Relaxed structures from a DFT study of the aqueous cleavage of the Si-Si bond of Si(OH)3-SiH3 (a cluster model of silicon) by HF2⁻; 6 further explicit waters

They can include metastable forms and fragments. Learned potentials proposed many of the starting structures.

The reactants' complex (2 F, 19 H, 9 O and 2 Si atoms, charge -1, singlet), relaxed in B3LYP-D4 in a continuum of water:
32
pbc="F F F"
O 0.653 -1.737 -0.302
Si -0.96 -1.481 -0.535
O -1.167 -0.743 -1.982
O -1.527 -0.56 0.709
Si -2.125 -3.511 -0.606
F 1.346 2.437 1.662
F 3.266 1.571 0.74
O 2.486 0.068 -1.393
O 0.12 0.317 2.77
O -0.396 3.041 -0.307
O 1.647 -1.837 2.175
O 0.409 1.415 -2.416
O -2.698 1.765 0.284
H -1.882 2.291 0.052
H -0.633 0.068 -2.198
H -2.036 0.283 0.51
H -1.602 -4.399 -1.679
H -1.986 -4.228 0.691
H -3.576 -3.291 -0.854
H 1.02 -1.831 0.624
H 2.806 0.587 -0.623
H 1.893 -0.617 -1.008
H -0.509 0.032 2.07
H 0.558 1.118 2.397
H 0.244 2.837 0.415
H -0.075 2.528 -1.084
H 1.19 -1.015 2.501
H 2.591 -1.617 2.16
H 1.265 0.993 -2.123
H 0.558 1.74 -3.317
H 2.375 1.983 1.176
H -3.254 1.795 -0.51

The products' complex (2 F, 19 H, 9 O and 2 Si atoms, charge -1, singlet), relaxed in B3LYP-D4 in a continuum of water:
32
pbc="F F F"
O -0.687 1.372 2.323
Si 0.649 0.545 1.932
O 1.077 0.766 0.374
O 0.639 -1.013 2.365
Si 3.99 -1.458 0.305
F -2.773 -1.647 0.161
F 1.8 1.242 2.821
O -2.261 2.067 -1.451
O -0.45 -2.652 0.639
O 0.619 -1.072 -1.451
O -2.866 0.818 0.974
O -1.932 -0.636 -2.109
O 0.26 2.99 -1.033
H 3.83 -0.651 -0.928
H 0.605 2.243 -0.487
H 0.212 -1.683 1.741
H 5.284 -2.185 0.247
H 3.985 -0.568 1.49
H 2.884 -2.438 0.409
H 1.215 -1.121 -2.213
H -2.743 1.311 0.133
H -2.807 2.712 -1.923
H -1.378 -2.3 0.483
H 0.044 -2.349 -0.15
H -2.305 -1.05 -1.284
H 0.942 0.051 -0.317
H -2.85 -0.144 0.702
H -1.538 1.157 1.822
H -2.076 0.327 -1.982
H -0.298 -0.889 -1.809
H -1.371 2.49 -1.332
H 0.3 3.765 -0.453

An intermediate (2 F, 19 H, 9 O and 2 Si atoms, charge -1, singlet), relaxed in B3LYP-D4 in a continuum of water:
32
pbc="F F F"
O -0.864 -2.762 -1.062
Si 0.511 -1.9 -0.58
O 0.765 -0.41 -1.409
O -0.324 -1.12 0.725
Si 2.172 -2.776 0.837
F 1.43 -2.69 -1.899
F -2.502 0.65 0.228
O -3.431 -1.677 -0.841
O -1.201 2.332 1.941
O 0.997 0.661 2.287
O -1.059 1.439 -1.516
O 2.221 1.661 -0.074
O 0 3.436 -0.203
H -0.717 -3.31 -1.847
H 1.212 -0.533 -2.261
H -1.123 -0.596 0.515
H 3.495 -2.152 0.536
H 2.352 -4.242 0.62
H 1.944 -2.591 2.299
H -1.755 1.1 -0.765
H -3.206 -0.809 -0.442
H -2.555 -2.111 -0.939
H -0.459 3.196 0.65
H -1.765 1.726 1.409
H 0.53 -0.056 1.785
H -0.424 1.771 2.185
H -0.641 2.275 -1.128
H -0.328 0.733 -1.527
H 1.558 1.07 1.593
H 1.793 0.923 -0.557
H 1.586 2.4 -0.17
H -0.213 4.362 -0.391

An intermediate (2 F, 19 H, 9 O and 2 Si atoms, charge -1, singlet), relaxed in B3LYP-D4 in a continuum of water:
32
pbc="F F F"
O 0.403 0.413 2.025
Si 1.455 -0.729 1.543
O 1.794 -0.644 -0.046
O 0.979 -2.201 2.018
Si 1.324 3.473 1.81
F -2.881 -1.645 0.388
F 2.85 -0.45 2.304
O -1.136 1.447 -1.694
O -0.871 -3.399 0.499
O 0.613 -2.359 -1.622
O -1.97 0.522 0.688
O -1.231 -0.929 -3.069
O 1.516 1.762 -1.393
H 0.703 1.417 1.985
H 1.688 0.92 -0.91
H 0.282 -2.689 1.501
H 1.861 3.87 0.431
H 0.334 4.621 1.954
H 2.462 4.069 2.627
H -0.053 -1.863 -2.162
H -1.696 0.901 -0.193
H -1.544 2.249 -2.056
H -1.678 -2.831 0.479
H -1.171 -4.299 0.697
H -2.113 -1.31 -2.937
H 1.356 -1.303 -0.68
H -2.459 -0.668 0.519
H -1.135 0.473 1.221
H -1.262 -0.051 -2.617
H 0.079 -2.871 -0.976
H -0.161 1.644 -1.609
H 1.663 2.459 -0.726
